Relaxed point defects in Ti2GeSi (P21/m)

Each is one defect in a periodic cell, named by the atoms that it adds and removes. Nearby atoms may have rearranged, and its site needn't be the most stable one. Unless it was free, the lattice is the bulk crystal's, which may come from another functional.

As in place of one Ti atom (AsGe16Si16Ti31), relaxed in r2SCAN:
64
Lattice="5.0237 -7.3502 6.6156 -10.0475 0 -13.2312 0.0325 0 -13.2468" pbc="T T T"
Ge -9.202 -0.877 -23.552
Si -8.21 -0.918 -20.131
Si -6.771 -2.753 -19.565
As -4.743 -6.431 -19.276
Ti -4.331 -2.708 -18.725
Ti -6.804 -4.616 -17.808
Ti -6.819 -0.928 -17.77
Ge -4.178 -4.636 -16.937
Ge -9.209 -0.917 -16.851
Ge -4.185 -0.914 -16.86
Ge -5.778 -2.788 -16.209
Ti -3.162 -6.431 -15.29
Ti -3.158 -2.766 -15.311
Ti -5.657 -0.922 -14.353
Ti -5.617 -4.615 -14.318
Si -3.186 -4.594 -13.515
Si -8.224 -0.964 -13.464
Si -3.247 -0.972 -13.538
Si -6.779 -2.784 -12.951
Si -1.764 -6.431 -12.943
Si -1.748 -2.759 -12.949
Ti -4.362 -6.431 -12.119
Ti 0.673 -6.431 -12.12
Ti -4.36 -2.774 -12.108
Ti 0.693 -2.804 -12.109
Ti -1.795 -4.585 -11.154
Ti -6.816 -0.96 -11.155
Ti -1.78 -0.897 -11.193
Ti -6.845 -4.58 -11.143
Ge -4.174 -0.906 -10.267
Ge -4.186 -4.595 -10.236
Ge 0.839 -4.598 -10.245
Ge -0.81 -6.431 -9.586
Ge -5.805 -2.75 -9.574
Ge -0.754 -2.725 -9.594
Ti -3.197 -6.431 -8.662
Ti 1.832 -6.431 -8.702
Ti -3.155 -2.738 -8.683
Ti 1.865 -2.747 -8.696
Ti -5.675 -4.603 -7.724
Ti -0.633 -4.59 -7.737
Ti -5.64 -0.907 -7.715
Ti -0.593 -0.898 -7.702
Si 1.776 -4.54 -6.923
Si -3.203 -0.908 -6.896
Si -3.2 -4.549 -6.848
Si 3.015 -6.431 -6.413
Si -1.79 -6.431 -6.32
Si -1.756 -2.728 -6.335
Ti 0.613 -6.431 -5.534
Ti 0.664 -2.739 -5.493
Ti -1.792 -4.553 -4.539
Ti -1.821 -0.932 -4.527
Ge 0.85 -4.606 -3.652
Ge -0.815 -6.431 -2.979
Ge 4.244 -6.431 -2.96
Ge -0.781 -2.762 -2.958
Ti 1.854 -6.431 -2.057
Ti 1.869 -2.774 -2.067
Ti -0.617 -4.605 -1.1
Ti -0.651 -0.91 -1.109
Si 1.821 -4.605 -0.28
Si 3.246 -6.431 0.312
Ge 4.202 -6.431 3.62

As in place of one Ge atom (AsGe15Si16Ti32), relaxed in r2SCAN:
64
Lattice="5.0237 -7.3502 6.6156 -10.0475 0 -13.2312 0.0325 0 -13.2468" pbc="T T T"
Ge -9.2 -0.919 -23.5
Si -8.226 -0.917 -20.145
Si -6.797 -2.754 -19.578
Ti -4.359 -6.431 -18.754
Ti -4.36 -2.754 -18.755
Ti -6.81 -4.594 -17.795
Ti -6.829 -0.92 -17.788
Ge -4.176 -4.593 -16.884
Ge -9.223 -0.914 -16.88
Ge -4.183 -0.917 -16.887
Ge -5.815 -2.755 -16.214
Ti -3.173 -6.431 -15.307
Ti -3.17 -2.752 -15.31
Ti -5.641 -4.591 -14.345
Ti -5.639 -0.921 -14.342
Si -3.203 -4.595 -13.529
Si -8.244 -0.919 -13.515
Si -3.203 -0.917 -13.522
Si -1.774 -2.758 -12.962
Si -1.78 -6.431 -12.946
Si -6.816 -2.756 -12.948
Ti -4.382 -6.431 -12.137
Ti 0.66 -6.431 -12.142
Ti -4.378 -2.768 -12.141
Ti 0.664 -2.758 -12.14
Ti -6.848 -4.595 -11.168
Ti -1.805 -4.593 -11.172
Ti -6.834 -0.906 -11.159
Ti -1.786 -0.919 -11.18
Ge -4.199 -4.598 -10.265
Ge 0.841 -4.596 -10.271
Ge -4.161 -0.96 -10.288
Ge -0.793 -6.431 -9.595
Ge -5.832 -2.757 -9.591
Ge -0.791 -2.758 -9.598
Ti -3.187 -6.431 -8.687
Ti 1.852 -6.431 -8.695
Ti -3.184 -2.764 -8.686
Ti 1.854 -2.761 -8.695
Ti -5.656 -4.593 -7.72
Ti -0.615 -4.591 -7.726
Ti -5.661 -0.91 -7.727
Ti -0.618 -0.921 -7.729
Si -3.221 -4.594 -6.899
Si 1.82 -4.596 -6.906
Si -3.223 -0.918 -6.908
Si -1.792 -6.431 -6.346
Si 3.251 -6.431 -6.345
Si -1.792 -2.757 -6.333
Ti 0.638 -6.431 -5.493
Ti 0.646 -2.744 -5.526
Ti -1.824 -0.918 -4.552
Ti -1.81 -4.607 -4.543
Ge 0.863 -4.553 -3.672
As -0.829 -6.431 -2.953
Ge 4.223 -6.431 -2.978
Ge -0.808 -2.755 -2.975
Ti 1.804 -6.431 -2.087
Ti 1.84 -2.749 -2.071
Ti -0.637 -4.602 -1.111
Ti -0.632 -0.92 -1.104
Si 1.8 -4.595 -0.292
Si 3.228 -6.431 0.275
Ge 4.213 -6.431 3.64

As in place of one Si atom (AsGe16Si15Ti32), relaxed in r2SCAN:
64
Lattice="5.0237 -7.3502 6.6156 -10.0475 0 -13.2312 0.0325 0 -13.2468" pbc="T T T"
Ge -9.21 -0.917 -23.504
Si -8.227 -0.918 -20.144
Si -6.799 -2.755 -19.575
Ti -4.348 -6.431 -18.765
Ti -4.364 -2.745 -18.753
Ti -6.83 -4.595 -17.792
Ti -6.829 -0.919 -17.79
Ge -4.186 -4.595 -16.888
Ge -9.218 -0.914 -16.876
Ge -4.179 -0.918 -16.883
Ge -5.815 -2.761 -16.221
Ti -3.168 -6.431 -15.314
Ti -3.169 -2.758 -15.314
Ti -5.638 -0.938 -14.353
Ti -5.64 -4.595 -14.347
Si -3.203 -4.595 -13.529
Si -8.284 -0.97 -13.538
Si -3.206 -0.921 -13.527
Si -1.774 -6.431 -12.959
Si -6.815 -2.763 -12.951
Si -1.775 -2.757 -12.959
Ti -4.377 -6.431 -12.136
Ti 0.662 -6.431 -12.137
Ti -4.378 -2.763 -12.133
Ti 0.66 -2.768 -12.137
Ti -6.845 -4.596 -11.164
Ti -1.805 -4.593 -11.174
Ti -6.852 -0.943 -11.153
Ti -1.806 -0.918 -11.176
Ge -4.195 -4.599 -10.261
Ge 0.845 -4.595 -10.268
Ge -4.202 -0.92 -10.265
Ge -0.787 -6.431 -9.607
Ge -5.828 -2.762 -9.587
Ge -0.791 -2.752 -9.605
Ti -3.176 -6.431 -8.668
Ti 1.856 -6.431 -8.693
Ti 1.854 -2.755 -8.698
Ti -3.182 -2.744 -8.698
Ti -5.668 -4.595 -7.725
Ti -0.615 -4.575 -7.737
Ti -5.657 -0.918 -7.72
Ti -0.616 -0.917 -7.732
Si 1.817 -4.592 -6.912
Si -3.26 -4.542 -6.923
Si -3.222 -0.913 -6.906
As -1.735 -6.431 -6.302
Si 3.257 -6.431 -6.343
Si -1.791 -2.749 -6.335
Ti 0.695 -6.431 -5.499
Ti 0.646 -2.75 -5.518
Ti -1.828 -4.57 -4.537
Ti -1.821 -0.916 -4.548
Ge 0.822 -4.593 -3.649
Ge -0.806 -6.431 -2.966
Ge 4.233 -6.431 -2.987
Ge -0.805 -2.751 -2.972
Ti 1.84 -6.431 -2.078
Ti 1.842 -2.768 -2.083
Ti -0.634 -4.594 -1.105
Ti -0.645 -0.918 -1.11
Si 1.802 -4.6 -0.29
Si 3.233 -6.431 0.279
Ge 4.218 -6.431 3.639
